Relaxed structures from a DFT study of Au on S's site in free-standing monolayer 2H-MoS2

They can include metastable forms and reference structures, such as a clean host or a free molecule. Learned potentials proposed many of the starting structures, and made any amorphous part.

A slab (AuMo36S71, charge -1), relaxed in HSE06:
108
Lattice="18.902 0 0 -9.451 16.3696 0 0 0 19" pbc="T T F"
S 3.194 1.818 7.716
S 6.32 1.818 7.74
S 15.727 1.815 7.723
S 1.595 4.58 7.72
S 4.747 4.559 7.737
S 3.159 7.291 7.742
S 3.139 12.724 7.746
S 4.703 15.447 7.737
S 7.865 15.447 7.728
S -1.578 15.454 7.749
S 1.563 15.453 7.745
S 0.008 1.826 7.779
S 9.456 1.817 7.75
S 12.595 1.815 7.751
S -1.567 4.516 7.76
S 11.036 4.549 7.76
S 14.185 4.542 7.767
S 7.892 4.551 7.751
S -3.147 7.261 7.766
S -0.001 7.268 7.753
S 6.313 7.288 7.752
S 9.462 7.283 7.763
S 12.608 7.275 7.77
S -4.729 10.002 7.77
S -1.581 9.997 7.761
S 1.569 10.002 7.751
S 4.728 10.009 7.752
S 7.883 10.013 7.762
S 11.029 10.012 7.771
S -6.312 12.743 7.767
S -3.158 12.728 7.761
S -0.01 12.725 7.752
S 6.297 12.731 7.754
S 9.451 12.744 7.769
S -7.9 15.485 7.761
S -4.729 15.461 7.751
Mo 1.652 2.764 9.224
Mo 3.159 0.027 9.292
Mo 6.303 0.001 9.294
Mo 18.81 0.003 9.29
Mo 17.271 2.647 9.283
Mo 4.75 2.732 9.278
Mo 7.885 2.728 9.296
Mo 11.027 2.724 9.302
Mo 14.171 2.71 9.304
Mo -3.141 5.44 9.31
Mo 0.026 5.446 9.294
Mo 3.166 5.472 9.278
Mo 6.315 5.464 9.292
Mo 9.46 5.459 9.305
Mo 12.608 5.451 9.312
Mo -4.719 8.18 9.316
Mo -1.571 8.177 9.308
Mo 1.577 8.184 9.296
Mo 4.73 8.192 9.297
Mo 7.882 8.193 9.306
Mo 11.032 8.189 9.315
Mo -6.302 10.922 9.317
Mo -3.151 10.912 9.311
Mo -0.004 10.909 9.302
Mo 3.145 10.911 9.298
Mo 6.299 10.917 9.304
Mo 9.45 10.923 9.315
Mo -4.728 13.648 9.307
Mo -1.579 13.639 9.302
Mo 1.566 13.635 9.296
Mo 4.712 13.634 9.294
Mo 7.86 13.649 9.307
Mo -7.885 13.661 9.312
Mo -0.004 16.365 9.296
Mo 3.136 16.361 9.292
Mo 6.278 16.359 9.284
S 3.153 1.844 10.832
S 6.306 1.82 10.84
S 9.451 1.814 10.846
S 12.596 1.805 10.848
S -1.548 4.484 10.823
S 1.6 4.528 10.829
S 7.88 4.548 10.844
S 4.736 4.552 10.826
S 0.009 7.262 10.844
S 3.154 7.276 10.841
S 6.304 7.278 10.845
S 1.574 9.998 10.847
S 4.722 10.006 10.847
S -0.004 12.729 10.847
S 3.141 12.728 10.844
S 6.287 12.736 10.85
S -7.911 15.519 10.826
S -4.73 15.473 10.843
S -1.579 15.46 10.845
S 1.567 15.453 10.843
S 4.707 15.45 10.836
S 15.74 1.77 10.867
S 11.03 4.541 10.854
S 14.185 4.532 10.855
S -3.137 7.26 10.859
S 9.454 7.277 10.855
S 12.607 7.271 10.861
S -4.724 10.004 10.861
S -1.573 9.998 10.854
S 7.873 10.011 10.856
S 11.026 10.012 10.862
S -3.153 12.735 10.854
S 9.444 12.749 10.858
S -6.305 12.752 10.859
S 7.829 15.481 10.867
Au 0.031 1.842 11.284

A slab (AuMo36S71, charge -1), relaxed in HSE06:
108
Lattice="18.902 0 0 -9.451 16.3696 0 0 0 19" pbc="T T F"
S 3.176 1.801 7.717
S 6.31 1.813 7.749
S 15.741 1.819 7.743
S 4.725 4.546 7.749
S -1.589 4.565 7.74
S 1.571 4.574 7.718
S 3.149 7.285 7.747
S -7.864 15.439 7.736
S 7.869 15.454 7.741
S -0.008 1.815 7.784
S 9.453 1.817 7.757
S 12.598 1.817 7.754
S 7.877 4.546 7.755
S 11.026 4.547 7.76
S 14.174 4.551 7.761
S -3.153 7.283 7.76
S -0.005 7.283 7.756
S 6.3 7.277 7.755
S 9.452 7.276 7.761
S 12.602 7.278 7.763
S -4.724 10.004 7.764
S -1.576 10.008 7.759
S 1.574 10.009 7.755
S 4.725 10.006 7.756
S 7.876 10.004 7.759
S 11.028 10.003 7.762
S -6.295 12.725 7.76
S -3.146 12.729 7.759
S 0.001 12.732 7.758
S 3.149 12.733 7.755
S 6.298 12.73 7.753
S 9.454 12.73 7.76
S -4.719 15.451 7.756
S -1.571 15.456 7.756
S 1.575 15.458 7.756
S 4.726 15.461 7.755
Mo 1.625 2.75 9.232
Mo 15.752 0.003 9.3
Mo 4.73 2.718 9.288
Mo 7.876 2.725 9.302
Mo 11.026 2.726 9.305
Mo 14.17 2.726 9.299
Mo 17.294 2.767 9.277
Mo -3.15 5.466 9.305
Mo -0.012 5.459 9.296
Mo 3.144 5.464 9.286
Mo 6.299 5.455 9.298
Mo 9.449 5.455 9.305
Mo 12.599 5.458 9.307
Mo -4.725 8.187 9.311
Mo -1.576 8.192 9.306
Mo 1.575 8.19 9.3
Mo 4.723 8.186 9.301
Mo 7.874 8.184 9.305
Mo 11.026 8.185 9.309
Mo -6.298 10.912 9.311
Mo -3.147 10.914 9.31
Mo 0.001 10.915 9.306
Mo 3.149 10.915 9.303
Mo 6.299 10.914 9.304
Mo 9.452 10.911 9.306
Mo -7.866 13.638 9.305
Mo -4.718 13.636 9.306
Mo -1.572 13.64 9.306
Mo 1.576 13.641 9.304
Mo 4.723 13.641 9.302
Mo 7.871 13.639 9.297
Mo 9.473 16.322 9.271
Mo -6.302 16.36 9.296
Mo -3.144 16.366 9.301
Mo 0.002 16.367 9.304
Mo 3.148 16.368 9.302
S 3.129 1.818 10.829
S 6.297 1.817 10.846
S 15.762 1.823 10.843
S 1.565 4.524 10.825
S 4.716 4.542 10.833
S 7.87 4.545 10.848
S 14.177 4.545 10.848
S 0.002 7.276 10.844
S 3.147 7.272 10.845
S 6.296 7.272 10.848
S 4.724 10.003 10.849
S 6.3 12.735 10.85
S 9.449 12.735 10.847
S -4.723 15.46 10.845
S 4.728 15.461 10.846
S 7.889 15.471 10.838
S 9.45 1.817 10.851
S 12.602 1.816 10.851
S -1.568 4.549 10.857
S 11.024 4.545 10.853
S -3.147 7.28 10.857
S 9.448 7.274 10.853
S 12.601 7.275 10.856
S -4.723 10.005 10.858
S -1.572 10.006 10.856
S 1.577 10.004 10.851
S 7.873 10.004 10.852
S 11.025 10.004 10.856
S -6.295 12.732 10.857
S -3.146 12.733 10.857
S 0.003 12.733 10.853
S 3.151 12.733 10.851
S -7.869 15.468 10.856
S -1.573 15.46 10.852
S 1.577 15.459 10.852
Au -0.029 1.807 11.283

A slab (AuMo36S71, charge -2, net moment 1 μB), relaxed in r2SCAN+rVV10:
108
Lattice="19.0338 0 0 -9.5169 16.4837 0 0 0 19" pbc="T T F"
S 0.001 1.834 7.837
S 3.213 1.825 7.769
S 6.362 1.827 7.793
S 9.518 1.828 7.799
S 12.675 1.823 7.792
S 15.82 1.817 7.762
S -1.58 4.592 7.78
S 1.594 4.603 7.777
S 4.769 4.583 7.796
S 7.939 4.58 7.8
S 11.105 4.578 7.802
S 14.275 4.575 7.801
S -3.171 7.328 7.799
S 0.002 7.331 7.796
S 3.177 7.335 7.794
S 6.35 7.333 7.801
S 9.521 7.331 7.805
S 12.691 7.328 7.805
S -4.757 10.074 7.805
S -1.586 10.074 7.801
S 1.584 10.076 7.799
S 4.757 10.075 7.8
S 7.933 10.08 7.803
S 11.104 10.08 7.806
S -6.339 12.823 7.798
S -3.168 12.817 7.8
S -0.003 12.815 7.798
S 3.163 12.815 7.796
S 6.333 12.818 7.794
S 9.516 12.83 7.802
S -7.909 15.568 7.774
S -4.744 15.563 7.791
S -1.581 15.56 7.797
S 1.577 15.559 7.795
S 4.736 15.556 7.785
S 7.898 15.552 7.763
Mo 3.196 0.011 9.345
Mo 4.777 2.736 9.341
Mo 14.26 2.727 9.343
Mo 17.364 2.746 9.301
Mo 1.669 2.772 9.295
Mo -3.165 5.495 9.347
Mo 0.011 5.501 9.349
Mo 3.174 5.505 9.342
Mo 6.352 5.498 9.349
Mo -7.922 13.748 9.348
Mo 4.744 13.732 9.349
Mo 7.912 13.742 9.345
Mo 9.492 16.422 9.301
Mo -3.162 16.478 9.349
Mo 3.159 16.474 9.348
Mo 6.319 16.48 9.34
Mo 7.938 2.745 9.354
Mo 11.1 2.743 9.354
Mo 9.522 5.496 9.357
Mo 12.692 5.493 9.353
Mo -4.755 8.242 9.358
Mo -1.581 8.245 9.354
Mo 1.585 8.247 9.351
Mo 4.76 8.246 9.355
Mo 7.934 8.249 9.358
Mo 11.106 8.247 9.36
Mo -6.342 10.994 9.358
Mo -3.169 10.99 9.358
Mo -0.001 10.988 9.355
Mo 3.169 10.99 9.355
Mo 6.341 10.992 9.355
Mo 9.517 11 9.355
Mo -4.748 13.737 9.352
Mo -1.585 13.732 9.354
Mo 1.58 13.73 9.353
Mo 0 16.478 9.354
S 3.171 1.835 10.9
S 6.353 1.825 10.907
S 9.518 1.826 10.909
S 12.684 1.82 10.907
S 15.864 1.813 10.907
S -1.575 4.549 10.887
S 1.591 4.558 10.89
S 4.76 4.575 10.891
S 7.933 4.579 10.908
S 11.108 4.577 10.909
S 14.283 4.566 10.895
S -3.164 7.322 10.909
S 0.003 7.325 10.904
S 3.171 7.329 10.907
S 6.346 7.327 10.908
S 9.519 7.329 10.912
S 12.694 7.324 10.911
S -4.757 10.074 10.912
S -1.585 10.071 10.912
S 1.585 10.072 10.91
S 4.756 10.075 10.91
S 7.932 10.083 10.91
S 11.103 10.083 10.911
S -6.341 12.833 10.908
S -3.17 12.82 10.911
S -0.002 12.817 10.911
S 3.166 12.818 10.909
S 6.336 12.828 10.907
S 9.513 12.842 10.898
S -7.939 15.602 10.89
S -4.751 15.568 10.902
S -1.584 15.564 10.909
S 1.581 15.562 10.909
S 4.745 15.561 10.9
S 7.919 15.592 10.902
Au 0.006 1.844 11.238

A slab (AuMo36S71, charge -2, net moment 3 μB), relaxed in r2SCAN+rVV10:
108
Lattice="19.0338 0 0 -9.5169 16.4837 0 0 0 19" pbc="T T F"
S 3.197 1.825 7.747
S 15.838 1.825 7.746
S -1.591 4.597 7.749
S 1.593 4.598 7.749
S 0.001 1.832 7.806
S 6.352 1.828 7.778
S 9.517 1.829 7.785
S 12.683 1.829 7.777
S 4.761 4.58 7.778
S 7.933 4.579 7.784
S 11.102 4.579 7.784
S 14.274 4.58 7.777
S -3.174 7.335 7.775
S 0 7.329 7.78
S 3.175 7.335 7.776
S 6.344 7.328 7.785
S 9.517 7.325 7.787
S 12.691 7.328 7.784
S -4.757 10.073 7.785
S -1.584 10.077 7.783
S 1.585 10.077 7.783
S 4.758 10.073 7.785
S 7.931 10.074 7.785
S 11.104 10.074 7.785
S -6.339 12.817 7.778
S -3.169 12.82 7.784
S 0 12.819 7.785
S 3.17 12.819 7.783
S 6.34 12.817 7.778
S 9.517 12.818 7.779
S -7.916 15.556 7.753
S -4.753 15.563 7.778
S -1.582 15.566 7.783
S 1.583 15.566 7.782
S 4.753 15.563 7.777
S 7.917 15.554 7.752
Mo 3.174 0.004 9.323
Mo 15.86 0.003 9.322
Mo 4.763 2.741 9.324
Mo 7.931 2.746 9.336
Mo 11.104 2.746 9.336
Mo 14.273 2.741 9.323
Mo 1.64 2.769 9.279
Mo 17.397 2.768 9.279
Mo -3.168 5.504 9.322
Mo 0.001 5.488 9.323
Mo 3.169 5.504 9.322
Mo 6.345 5.494 9.335
Mo 9.518 5.493 9.338
Mo 12.69 5.494 9.334
Mo -4.755 8.242 9.336
Mo -1.588 8.244 9.333
Mo 1.589 8.244 9.333
Mo 4.756 8.242 9.337
Mo 7.93 8.242 9.338
Mo 11.105 8.242 9.338
Mo -6.342 10.992 9.337
Mo -3.17 10.989 9.338
Mo 0.001 10.99 9.338
Mo 3.171 10.989 9.338
Mo 6.343 10.991 9.337
Mo 9.517 10.991 9.335
Mo -7.924 13.736 9.325
Mo -4.756 13.734 9.334
Mo -1.584 13.736 9.338
Mo 1.585 13.736 9.338
Mo 4.757 13.735 9.333
Mo 7.926 13.736 9.325
Mo 9.515 16.436 9.283
Mo -3.169 16.48 9.334
Mo 0 16.482 9.338
Mo 3.17 16.48 9.332
S 3.16 1.831 10.878
S 6.341 1.829 10.886
S 9.518 1.83 10.89
S 12.695 1.829 10.885
S 15.875 1.83 10.876
S -1.577 4.56 10.872
S 1.579 4.56 10.873
S 4.752 4.576 10.877
S 7.93 4.578 10.89
S 11.106 4.578 10.889
S 14.283 4.576 10.876
S -3.169 7.323 10.887
S 0 7.319 10.878
S 3.17 7.323 10.887
S 6.342 7.325 10.889
S 9.518 7.325 10.89
S 12.694 7.325 10.889
S -4.757 10.073 10.89
S -1.584 10.072 10.89
S 1.585 10.072 10.891
S 4.757 10.073 10.89
S 7.932 10.077 10.89
S 11.103 10.077 10.89
S -6.344 12.826 10.888
S -3.173 12.822 10.89
S 0 12.819 10.891
S 3.174 12.822 10.89
S 6.345 12.826 10.887
S 9.517 12.827 10.88
S -7.94 15.585 10.873
S -4.761 15.569 10.881
S -1.585 15.568 10.891
S 1.587 15.568 10.89
S 4.762 15.569 10.88
S 7.939 15.584 10.873
Au 0.002 1.839 11.254

A slab (AuMo36S71, charge -2, net moment 1 μB), relaxed in HSE06:
108
Lattice="18.902 0 0 -9.451 16.3696 0 0 0 19" pbc="T T F"
S 3.194 1.798 7.737
S 15.708 1.811 7.745
S -1.586 4.58 7.749
S -7.837 15.441 7.738
S -0.002 1.823 7.803
S 6.315 1.809 7.767
S 9.449 1.814 7.773
S 12.582 1.814 7.765
S 4.722 4.543 7.776
S 7.872 4.546 7.776
S 11.016 4.548 7.773
S 1.565 4.556 7.759
S 14.163 4.554 7.766
S -3.155 7.29 7.765
S -0.001 7.278 7.773
S 3.147 7.276 7.774
S 6.296 7.277 7.779
S 9.445 7.28 7.778
S 12.596 7.284 7.773
S -4.723 10.007 7.773
S -1.57 10.006 7.773
S 1.577 10.004 7.777
S 4.724 10.005 7.78
S 7.873 10.01 7.779
S 11.025 10.011 7.776
S -6.287 12.727 7.768
S -3.136 12.725 7.77
S 0.006 12.726 7.774
S 3.149 12.729 7.776
S 6.297 12.736 7.774
S 9.453 12.741 7.777
S -4.697 15.445 7.76
S -1.562 15.45 7.769
S 1.573 15.452 7.772
S 4.717 15.458 7.771
S 7.86 15.467 7.756
Mo 15.73 0.015 9.315
Mo 1.654 2.711 9.27
Mo 4.741 2.708 9.311
Mo 7.878 2.723 9.321
Mo 11.019 2.726 9.319
Mo 14.153 2.722 9.304
Mo 17.244 2.762 9.256
Mo -3.157 5.475 9.304
Mo -0.017 5.462 9.318
Mo 3.142 5.456 9.314
Mo 6.297 5.454 9.321
Mo 9.445 5.458 9.322
Mo 12.591 5.462 9.313
Mo -4.727 8.191 9.319
Mo -1.576 8.192 9.318
Mo 1.572 8.188 9.322
Mo 4.721 8.185 9.325
Mo 7.872 8.189 9.325
Mo 11.023 8.191 9.322
Mo -6.295 10.915 9.321
Mo -3.144 10.913 9.321
Mo 0.003 10.912 9.323
Mo 3.148 10.914 9.326
Mo 6.299 10.919 9.325
Mo 9.451 10.921 9.321
Mo -7.853 13.644 9.312
Mo -4.707 13.633 9.315
Mo -1.566 13.635 9.32
Mo 1.576 13.637 9.323
Mo 4.719 13.642 9.321
Mo 7.87 13.653 9.314
Mo -9.405 16.318 9.27
Mo -6.267 16.355 9.307
Mo -3.132 16.358 9.315
Mo 0.003 16.363 9.32
Mo 3.14 16.365 9.317
S 1.563 4.511 10.845
S 14.173 4.548 10.847
S 7.895 15.495 10.846
S 3.153 1.792 10.869
S 6.306 1.807 10.866
S 9.451 1.814 10.868
S 12.594 1.815 10.865
S 15.749 1.832 10.857
S -1.59 4.531 10.851
S 4.716 4.534 10.855
S 7.871 4.544 10.867
S 11.023 4.548 10.864
S -3.15 7.279 10.865
S -0.004 7.275 10.864
S 3.141 7.268 10.868
S 6.296 7.272 10.869
S 9.448 7.278 10.869
S 12.599 7.277 10.864
S -4.722 10.006 10.868
S -1.573 10.003 10.87
S 1.575 10.002 10.872
S 4.724 10.005 10.872
S 7.876 10.012 10.87
S 11.026 10.012 10.868
S -6.289 12.736 10.865
S -3.141 12.728 10.868
S 0.004 12.728 10.871
S 3.15 12.732 10.872
S 6.301 12.745 10.868
S 9.456 12.751 10.856
S -4.705 15.449 10.86
S -7.853 15.479 10.866
S -1.567 15.453 10.868
S 1.575 15.457 10.87
S 4.72 15.463 10.863
Au -0.014 1.834 11.263

A slab (AuMo36S71, charge +1), relaxed in rev-vdW-DF2:
108
Lattice="19.0201 0 0 -9.5101 16.4719 0 0 0 19" pbc="T T F"
S 3.165 1.85 7.705
S 6.338 1.836 7.72
S 9.51 1.833 7.719
S 12.682 1.836 7.719
S 15.856 1.85 7.705
S -1.6 4.561 7.704
S 1.599 4.561 7.705
S 4.757 4.577 7.724
S 7.926 4.577 7.721
S 11.094 4.577 7.72
S 14.263 4.577 7.723
S -3.174 7.317 7.718
S 0 7.311 7.719
S 3.174 7.316 7.719
S 6.342 7.32 7.72
S 9.51 7.321 7.721
S 12.677 7.321 7.72
S -4.758 10.065 7.719
S -1.587 10.063 7.716
S 1.587 10.063 7.716
S 4.758 10.065 7.72
S 7.927 10.064 7.721
S 11.094 10.065 7.721
S -6.346 12.811 7.721
S -3.175 12.812 7.717
S 0 12.812 7.716
S 3.175 12.812 7.717
S 6.346 12.81 7.72
S 9.51 12.809 7.725
S -7.945 15.552 7.706
S -4.765 15.562 7.722
S -1.588 15.561 7.718
S 1.587 15.56 7.717
S 4.765 15.561 7.72
S 7.945 15.551 7.705
S 0 1.831 7.756
Mo 3.146 0.015 9.279
Mo 6.336 0.005 9.286
Mo 9.51 0.002 9.285
Mo 12.685 0.005 9.285
Mo 15.874 0.014 9.278
Mo 4.754 2.748 9.293
Mo 7.924 2.748 9.289
Mo 11.096 2.747 9.288
Mo 14.266 2.747 9.291
Mo 1.599 2.754 9.276
Mo 17.421 2.754 9.276
Mo -0.001 5.463 9.276
Mo 3.171 5.489 9.292
Mo 6.343 5.492 9.291
Mo 9.51 5.491 9.289
Mo 12.677 5.492 9.29
Mo 15.848 5.49 9.291
Mo -1.587 8.23 9.284
Mo 1.587 8.23 9.284
Mo 4.757 8.234 9.289
Mo 7.926 8.235 9.29
Mo 11.094 8.236 9.289
Mo 14.263 8.234 9.288
Mo -3.172 10.98 9.285
Mo 0 10.978 9.282
Mo 3.172 10.98 9.285
Mo 6.343 10.981 9.29
Mo 9.51 10.978 9.292
Mo 12.678 10.981 9.29
Mo -4.762 13.728 9.287
Mo -1.588 13.728 9.283
Mo 1.588 13.728 9.283
Mo 4.762 13.728 9.286
Mo 7.928 13.726 9.293
Mo 11.092 13.727 9.294
Mo 9.51 16.456 9.276
S 15.864 1.829 10.85
S -1.578 4.564 10.849
S 1.575 4.564 10.849
S 0 7.306 10.845
S 0 12.811 10.849
S -4.768 15.565 10.847
S 4.768 15.564 10.846
S 7.932 15.571 10.85
S 3.155 1.83 10.851
S 6.341 1.831 10.858
S 9.51 1.83 10.856
S 12.679 1.83 10.857
S 4.761 4.58 10.861
S 7.927 4.576 10.859
S 11.093 4.576 10.858
S 14.258 4.58 10.859
S -3.171 7.322 10.856
S 3.17 7.322 10.857
S 6.341 7.322 10.859
S 9.51 7.321 10.858
S 12.679 7.322 10.858
S -4.755 10.066 10.856
S -1.584 10.063 10.851
S 1.584 10.063 10.851
S 4.755 10.066 10.856
S 7.925 10.064 10.86
S 11.096 10.064 10.86
S -6.34 12.81 10.859
S -3.172 12.813 10.852
S 3.172 12.813 10.852
S 6.34 12.81 10.858
S 9.51 12.804 10.862
S -7.932 15.572 10.851
S -1.587 15.558 10.852
S 1.588 15.558 10.852
Au 0 1.829 11.296

A slab (AuMo36S71, net moment 1 μB), relaxed in rev-vdW-DF2:
108
Lattice="19.0201 0 0 -9.5101 16.4719 0 0 0 19" pbc="T T F"
S 3.186 1.837 7.715
S 6.346 1.83 7.735
S 9.508 1.83 7.735
S 12.668 1.829 7.73
S 15.825 1.833 7.706
S -1.596 4.584 7.716
S 1.592 4.564 7.733
S 4.757 4.576 7.744
S 7.924 4.578 7.74
S 11.089 4.579 7.736
S 14.256 4.581 7.732
S -3.175 7.326 7.735
S 0.001 7.311 7.744
S 3.172 7.316 7.745
S 6.34 7.324 7.746
S 9.507 7.327 7.744
S 12.675 7.327 7.739
S -4.758 10.069 7.742
S -1.584 10.063 7.74
S 1.588 10.061 7.744
S 4.758 10.067 7.749
S 7.926 10.072 7.75
S 11.091 10.073 7.746
S -6.344 12.814 7.744
S -3.17 12.809 7.738
S 0.003 12.807 7.739
S 3.174 12.809 7.743
S 6.348 12.817 7.749
S -7.938 15.556 7.732
S -4.753 15.555 7.736
S -1.583 15.554 7.734
S 1.585 15.553 7.736
S 4.759 15.557 7.74
S 7.945 15.564 7.74
S -0.002 1.837 7.779
S 9.51 12.819 7.754
Mo 3.167 0.008 9.299
Mo 6.344 0 9.302
Mo 9.511 -0.002 9.303
Mo 12.678 0.002 9.302
Mo 15.856 0.017 9.3
Mo 1.636 2.722 9.286
Mo 4.763 2.739 9.305
Mo 7.926 2.745 9.305
Mo 11.091 2.746 9.303
Mo 14.252 2.744 9.295
Mo 17.373 2.755 9.262
Mo -0.006 5.47 9.303
Mo 3.171 5.485 9.311
Mo 6.342 5.491 9.311
Mo 9.508 5.493 9.308
Mo 12.673 5.494 9.303
Mo 15.843 5.495 9.297
Mo -4.757 8.238 9.308
Mo -1.587 8.232 9.307
Mo 1.585 8.23 9.312
Mo 4.754 8.235 9.315
Mo 7.924 8.239 9.315
Mo 11.093 8.24 9.311
Mo -6.341 10.985 9.312
Mo -3.169 10.981 9.308
Mo 0.001 10.978 9.308
Mo 3.17 10.981 9.313
Mo 6.342 10.986 9.317
Mo 9.51 10.986 9.318
Mo -7.922 13.734 9.318
Mo -4.753 13.726 9.306
Mo -1.584 13.725 9.304
Mo 1.586 13.725 9.306
Mo 4.757 13.729 9.311
Mo 7.928 13.736 9.321
Mo -9.487 16.47 9.31
S 3.177 1.815 10.882
S 6.346 1.826 10.874
S 9.51 1.828 10.872
S 12.675 1.831 10.87
S 15.846 1.835 10.869
S 1.578 4.541 10.861
S -1.592 4.552 10.859
S 4.759 4.571 10.876
S 7.927 4.574 10.876
S 11.093 4.575 10.872
S 14.258 4.576 10.865
S -3.172 7.318 10.874
S -0.003 7.306 10.871
S 3.167 7.315 10.881
S 6.34 7.32 10.881
S 9.51 7.321 10.879
S 12.679 7.321 10.875
S -4.754 10.067 10.877
S -1.585 10.062 10.875
S 1.584 10.062 10.879
S 4.754 10.067 10.882
S 7.925 10.069 10.885
S 11.097 10.068 10.882
S -6.334 12.815 10.88
S -3.167 12.811 10.874
S 0.001 12.81 10.873
S 3.17 12.814 10.878
S 6.339 12.819 10.884
S 9.513 12.816 10.887
S -7.912 15.578 10.883
S -4.754 15.559 10.867
S -1.583 15.555 10.871
S 1.586 15.557 10.872
S 4.759 15.565 10.868
S 7.933 15.589 10.872
Au -0.008 1.849 11.294

A slab (AuMo36S71, charge -1, net moment 2 μB), relaxed in rev-vdW-DF2:
108
Lattice="19.0201 0 0 -9.5101 16.4719 0 0 0 19" pbc="T T F"
S 3.186 1.828 7.733
S 6.345 1.828 7.75
S 12.675 1.827 7.745
S 15.836 1.827 7.728
S -1.589 4.591 7.728
S 1.59 4.589 7.732
S 14.264 4.576 7.748
S -3.17 7.328 7.745
S 0.001 7.324 7.748
S 3.171 7.326 7.748
S -1.584 10.07 7.747
S 1.584 10.069 7.748
S -6.335 12.809 7.748
S -3.167 12.811 7.749
S 0 12.812 7.749
S 3.167 12.81 7.747
S 6.336 12.808 7.746
S -7.914 15.547 7.733
S 7.915 15.545 7.729
S -1.583 15.555 7.75
S 1.582 15.554 7.748
S 4.753 15.555 7.747
S 0.002 1.831 7.796
S 9.509 1.828 7.751
S 4.755 4.576 7.754
S 7.925 4.574 7.753
S 11.094 4.575 7.751
S 6.339 7.321 7.753
S 9.509 7.321 7.753
S 12.68 7.322 7.75
S -4.754 10.068 7.75
S 4.754 10.067 7.751
S 7.924 10.067 7.752
S 11.096 10.067 7.752
S 9.511 12.812 7.751
S -4.752 15.556 7.751
Mo 3.171 0.002 9.316
Mo 15.851 0 9.311
Mo 4.761 2.739 9.315
Mo 7.926 2.743 9.32
Mo 11.095 2.743 9.317
Mo 14.259 2.739 9.309
Mo 1.632 2.772 9.287
Mo 17.389 2.773 9.283
Mo -3.168 5.5 9.309
Mo 0 5.49 9.312
Mo 3.167 5.499 9.314
Mo 6.34 5.491 9.319
Mo 9.51 5.49 9.319
Mo 12.68 5.491 9.315
Mo -4.753 8.238 9.316
Mo -1.584 8.242 9.314
Mo 1.584 8.242 9.315
Mo 4.753 8.238 9.319
Mo 7.924 8.237 9.32
Mo 11.096 8.237 9.319
Mo -6.338 10.982 9.318
Mo -3.167 10.983 9.317
Mo 0 10.983 9.316
Mo 3.168 10.983 9.317
Mo 6.338 10.982 9.318
Mo 9.51 10.982 9.317
Mo -7.916 13.726 9.313
Mo -4.75 13.725 9.317
Mo -1.583 13.726 9.317
Mo 1.584 13.726 9.316
Mo 4.751 13.724 9.314
Mo 7.917 13.726 9.312
Mo 9.508 16.42 9.284
Mo -3.165 16.469 9.318
Mo 0 16.469 9.318
Mo 3.166 16.469 9.314
S 3.161 1.83 10.884
S 6.341 1.826 10.887
S 9.512 1.827 10.885
S 12.681 1.826 10.882
S 15.86 1.829 10.879
S -1.58 4.568 10.879
S 1.577 4.568 10.882
S 4.751 4.575 10.88
S 7.924 4.574 10.886
S 11.097 4.574 10.884
S 14.269 4.574 10.875
S -3.166 7.323 10.883
S -0.001 7.322 10.878
S 3.166 7.324 10.885
S 6.338 7.321 10.886
S 9.511 7.321 10.886
S 12.682 7.32 10.883
S -4.752 10.067 10.884
S -1.583 10.067 10.884
S 1.584 10.068 10.885
S 4.753 10.068 10.885
S 7.925 10.069 10.885
S 11.096 10.068 10.885
S -6.336 12.814 10.885
S -3.168 12.811 10.886
S 0.001 12.811 10.884
S 3.169 12.812 10.884
S 6.336 12.814 10.884
S 9.51 12.816 10.878
S -7.93 15.569 10.88
S -4.754 15.556 10.881
S -1.583 15.555 10.886
S 1.585 15.555 10.884
S 4.755 15.556 10.877
S 7.927 15.567 10.88
Au 0.002 1.833 11.272
